Relaxed structures from a DFT study of the Σ13 (31-40)[0001] symmetric tilt grain boundary in hcp Os

They can include metastable forms and reference structures, such as a clean host or a free molecule. Learned potentials proposed many of the starting structures, and made any amorphous part.

One form of the boundary (Os72), relaxed in r2SCAN:
72
Lattice="4.3175 0 0 0 9.8721 0 0 0 24.3747" pbc="T T T"
Os 3.238 2.853 0.23
Os 1.079 8.572 0.437
Os 3.238 0.192 1.013
Os 1.079 5.901 1.195
Os 3.238 7.424 1.54
Os 1.079 3.282 1.74
Os 3.238 4.744 2.276
Os 1.079 0.562 2.554
Os 3.238 2.097 2.828
Os 1.079 7.815 2.972
Os 3.238 9.308 3.782
Os 1.079 5.101 3.908
Os 3.238 6.626 4.147
Os 1.079 2.639 4.258
Os 1.079 7.575 5.406
Os 3.238 1.69 5.516
Os 1.079 0.165 5.755
Os 3.238 4.372 5.881
Os 1.079 2.879 6.691
Os 3.238 7.033 6.836
Os 1.079 5.498 7.11
Os 3.238 9.68 7.387
Os 1.079 8.218 7.923
Os 3.238 2.488 8.123
Os 1.079 0.965 8.469
Os 3.238 5.128 8.65
Os 1.079 3.636 9.226
Os 3.238 7.789 9.434
Os 1.079 6.265 9.772
Os 3.238 0.565 9.991
Os 1.079 8.928 10.547
Os 3.238 3.232 10.746
Os 1.079 1.704 11.105
Os 3.238 5.88 11.304
Os 1.079 4.371 11.86
Os 3.238 8.543 12.079
Os 1.079 7.019 12.417
Os 3.238 1.3 12.625
Os 1.079 9.68 13.201
Os 3.238 3.972 13.382
Os 1.079 2.448 13.727
Os 3.238 6.59 13.928
Os 1.079 5.128 14.464
Os 3.238 9.31 14.741
Os 1.079 7.775 15.015
Os 3.238 2.057 15.16
Os 1.079 0.565 15.97
Os 3.238 4.771 16.096
Os 1.079 3.246 16.334
Os 3.238 7.233 16.445
Os 3.238 2.297 17.593
Os 1.079 8.182 17.704
Os 3.238 9.708 17.942
Os 1.079 5.501 18.069
Os 3.238 6.993 18.879
Os 1.079 2.839 19.023
Os 3.238 4.374 19.297
Os 1.079 0.192 19.575
Os 3.238 1.654 20.111
Os 1.079 7.384 20.311
Os 3.238 8.908 20.656
Os 1.079 4.744 20.838
Os 3.238 6.236 21.414
Os 1.079 2.083 21.621
Os 3.238 3.607 21.959
Os 1.079 9.307 22.179
Os 3.238 0.944 22.735
Os 1.079 6.64 22.933
Os 3.238 8.168 23.292
Os 1.079 3.992 23.491
Os 3.238 5.501 24.047
Os 1.079 1.329 24.266

One form of the boundary (Os72), relaxed in r2SCAN:
72
Lattice="4.3175 0 0 0 9.8721 0 0 0 24.4731" pbc="T T T"
Os 0 5.489 0.182
Os 2.159 1.363 0.48
Os 0 2.863 0.982
Os 2.159 8.548 1.138
Os 0 0.219 1.556
Os 2.159 5.85 1.701
Os 0 7.352 2.152
Os 2.159 3.226 2.558
Os 0 4.78 2.823
Os 2.159 0.599 3.078
Os 0 2.057 3.629
Os 2.159 7.697 3.693
Os 0 9.273 4.065
Os 2.159 5.384 4.395
Os 2.159 2.365 5.217
Os 0 4.312 5.34
Os 2.159 9.248 5.625
Os 0 7.301 5.748
Os 0 0.448 6.57
Os 2.159 4.337 6.9
Os 0 2.761 7.272
Os 2.159 6.993 7.336
Os 0 5.535 7.887
Os 2.159 9.716 8.142
Os 0 8.163 8.407
Os 2.159 2.416 8.813
Os 0 0.914 9.264
Os 2.159 5.155 9.409
Os 0 3.612 9.827
Os 2.159 7.799 9.983
Os 0 6.299 10.485
Os 2.159 0.553 10.783
Os 0 8.902 11.153
Os 2.159 3.23 11.345
Os 0 1.706 11.857
Os 2.159 5.906 12.049
Os 0 4.383 12.419
Os 2.159 8.509 12.717
Os 0 7.009 13.219
Os 2.159 1.324 13.375
Os 0 9.653 13.793
Os 2.159 4.023 13.938
Os 0 2.52 14.388
Os 2.159 6.646 14.795
Os 0 5.092 15.06
Os 2.159 9.273 15.314
Os 2.159 2.175 15.93
Os 0 7.815 15.865
Os 0 0.599 16.301
Os 2.159 4.488 16.631
Os 2.159 7.507 17.453
Os 0 5.56 17.576
Os 2.159 0.624 17.862
Os 0 2.571 17.985
Os 0 9.424 18.807
Os 2.159 5.535 19.137
Os 0 7.111 19.508
Os 2.159 2.879 19.573
Os 0 4.337 20.124
Os 2.159 0.156 20.378
Os 0 1.71 20.644
Os 2.159 7.456 21.05
Os 0 8.959 21.5
Os 2.159 4.717 21.645
Os 0 6.26 22.064
Os 2.159 2.073 22.219
Os 0 3.573 22.721
Os 2.159 9.319 23.019
Os 0 0.97 23.389
Os 2.159 6.642 23.581
Os 0 8.166 24.094
Os 2.159 3.966 24.285

One form of the boundary (Os72), relaxed in r2SCAN:
72
Lattice="4.3175 0 0 0 9.8721 0 0 0 24.4521" pbc="T T T"
Os 2.159 9.306 0.16
Os 0 0.964 0.545
Os 2.159 6.65 0.741
Os 0 8.176 1.252
Os 2.159 3.949 1.463
Os 0 5.492 1.806
Os 2.159 1.341 2.123
Os 0 2.832 2.603
Os 2.159 8.56 2.777
Os 0 0.217 3.21
Os 2.159 5.859 3.303
Os 0 7.346 3.768
Os 2.159 3.248 4.124
Os 0 4.755 4.413
Os 2.159 0.656 4.786
Os 2.159 7.647 5.291
Os 0 2.114 5.365
Os 0 9.262 5.684
Os 2.159 5.334 5.999
Os 0 4.242 6.915
Os 2.159 9.1 7.254
Os 2.159 1.906 7.434
Os 0 7.336 7.41
Os 0 0.307 8.194
Os 2.159 4.365 8.484
Os 0 2.788 8.917
Os 2.159 7.005 9.015
Os 0 5.541 9.515
Os 2.159 9.723 9.752
Os 0 8.175 10.068
Os 2.159 2.438 10.389
Os 0 0.932 10.86
Os 2.159 5.147 11.024
Os 0 3.607 11.438
Os 2.159 7.795 11.619
Os 0 6.287 12.117
Os 2.159 0.566 12.386
Os 0 8.908 12.771
Os 2.159 3.222 12.967
Os 0 1.696 13.478
Os 2.159 5.923 13.689
Os 0 4.38 14.032
Os 2.159 8.531 14.35
Os 0 7.04 14.829
Os 2.159 1.312 15.003
Os 0 9.655 15.436
Os 2.159 4.013 15.529
Os 0 2.526 15.995
Os 2.159 6.624 16.35
Os 0 5.117 16.639
Os 2.159 9.216 17.013
Os 2.159 2.226 17.517
Os 0 7.758 17.591
Os 0 0.61 17.91
Os 2.159 4.538 18.225
Os 0 5.63 19.141
Os 2.159 0.772 19.48
Os 0 2.536 19.636
Os 2.159 7.966 19.66
Os 0 9.565 20.421
Os 2.159 5.507 20.711
Os 0 7.084 21.143
Os 2.159 2.867 21.241
Os 0 4.331 21.741
Os 2.159 0.149 21.978
Os 0 1.697 22.295
Os 2.159 7.434 22.616
Os 0 8.94 23.086
Os 2.159 4.725 23.25
Os 0 6.265 23.664
Os 2.159 2.077 23.845
Os 0 3.585 24.343

The cleaved cell (Os72, net moment 1 μB), relaxed in r2SCAN with forces of up to 0.15 eV/Å left:
72
Lattice="4.3175 0 0 0 9.8721 0 0 0 37.3747" pbc="T T F"
Os 1.081 7.641 7.05
Os 3.24 1.703 7.288
Os 1.081 0.067 7.612
Os 3.24 4.25 7.819
Os 1.081 2.86 8.22
Os 3.24 7.015 8.418
Os 1.081 5.494 8.837
Os 3.24 9.643 9.093
Os 1.081 8.155 9.56
Os 3.24 2.479 9.747
Os 1.081 0.961 10.179
Os 3.24 5.129 10.373
Os 1.081 3.616 10.839
Os 3.24 7.767 11.08
Os 1.081 6.249 11.466
Os 3.24 0.554 11.696
Os 1.081 8.918 12.193
Os 3.24 3.221 12.399
Os 1.081 1.69 12.776
Os 3.24 5.874 12.992
Os 1.081 4.365 13.512
Os 3.24 8.537 13.733
Os 1.081 7.01 14.089
Os 3.24 1.295 14.297
Os 1.081 9.678 14.874
Os 3.24 3.97 15.037
Os 1.081 2.443 15.396
Os 3.24 6.589 15.6
Os 1.081 5.123 16.123
Os 3.24 9.306 16.409
Os 1.081 7.77 16.687
Os 3.24 2.06 16.825
Os 1.081 0.569 17.616
Os 3.24 4.782 17.754
Os 1.081 3.255 18.001
Os 3.24 7.235 18.121
Os 3.24 2.312 19.258
Os 1.081 8.204 19.371
Os 3.24 9.731 19.615
Os 1.081 5.524 19.753
Os 3.24 7.019 20.553
Os 1.081 2.86 20.688
Os 3.24 4.392 20.965
Os 1.081 0.211 21.25
Os 3.24 1.678 21.774
Os 1.081 7.405 21.98
Os 3.24 8.933 22.338
Os 1.081 4.768 22.5
Os 3.24 6.258 23.078
Os 1.081 2.101 23.285
Os 3.24 3.628 23.642
Os 1.081 9.329 23.862
Os 3.24 0.966 24.383
Os 1.081 6.656 24.599
Os 3.24 8.187 24.975
Os 1.081 4.012 25.181
Os 3.24 5.52 25.68
Os 1.081 1.344 25.909
Os 3.24 2.862 26.295
Os 1.081 8.584 26.536
Os 3.24 0.226 27.002
Os 1.081 5.929 27.196
Os 3.24 7.448 27.628
Os 1.081 3.252 27.814
Os 3.24 4.739 28.282
Os 1.081 0.591 28.538
Os 3.24 2.112 28.956
Os 1.081 7.829 29.155
Os 3.24 9.219 29.555
Os 1.081 5.037 29.763
Os 3.24 6.672 30.087
Os 1.081 2.739 30.325

The cleaved cell (Os72, net moment 0.6 μB), relaxed in r2SCAN:
72
Lattice="4.3175 0 0 0 9.8721 0 0 0 37.3747" pbc="T T F"
Os 1.081 2.249 6.869
Os 3.24 6.317 7.141
Os 1.081 4.593 7.371
Os 1.081 7.525 8.004
Os 3.24 1.698 8.199
Os 1.081 0.054 8.545
Os 3.24 4.324 8.786
Os 1.081 2.889 9.341
Os 3.24 7.105 9.524
Os 1.081 5.541 9.918
Os 3.24 9.693 10.107
Os 1.081 8.203 10.623
Os 3.24 2.486 10.833
Os 1.081 0.969 11.228
Os 3.24 5.153 11.435
Os 1.081 3.636 11.928
Os 3.24 7.805 12.165
Os 1.081 6.281 12.536
Os 3.24 0.575 12.744
Os 1.081 8.946 13.251
Os 3.24 3.247 13.453
Os 1.081 1.717 13.832
Os 3.24 5.903 14.062
Os 1.081 4.391 14.58
Os 3.24 8.565 14.804
Os 1.081 7.043 15.157
Os 3.24 1.321 15.356
Os 1.081 9.703 15.935
Os 3.24 3.988 16.109
Os 1.081 2.468 16.459
Os 3.24 6.608 16.664
Os 1.081 5.146 17.189
Os 3.24 9.327 17.465
Os 1.081 7.794 17.75
Os 3.24 2.076 17.89
Os 1.081 0.587 18.688
Os 3.24 4.802 18.816
Os 1.081 3.274 19.063
Os 3.24 7.26 19.183
Os 3.24 2.334 20.322
Os 1.081 8.218 20.438
Os 3.24 9.74 20.677
Os 1.081 5.533 20.813
Os 3.24 7.03 21.615
Os 1.081 2.875 21.749
Os 3.24 4.411 22.038
Os 1.081 0.225 22.314
Os 3.24 1.69 22.83
Os 1.081 7.415 23.05
Os 3.24 8.94 23.402
Os 1.081 4.777 23.572
Os 3.24 6.263 24.147
Os 1.081 2.114 24.339
Os 3.24 3.638 24.694
Os 1.081 9.334 24.922
Os 3.24 0.975 25.426
Os 1.081 6.668 25.67
Os 3.24 8.196 26.055
Os 1.081 4.017 26.261
Os 3.24 5.528 26.754
Os 1.081 1.375 26.956
Os 3.24 2.89 27.371
Os 1.081 8.577 27.616
Os 3.24 0.229 28.028
Os 1.081 5.954 28.298
Os 3.24 7.382 28.698
Os 1.081 3.279 28.908
Os 3.24 4.713 29.271
Os 1.081 0.634 29.555
Os 3.24 2.072 29.876
Os 1.081 7.904 30.135
Os 3.24 9.365 30.506
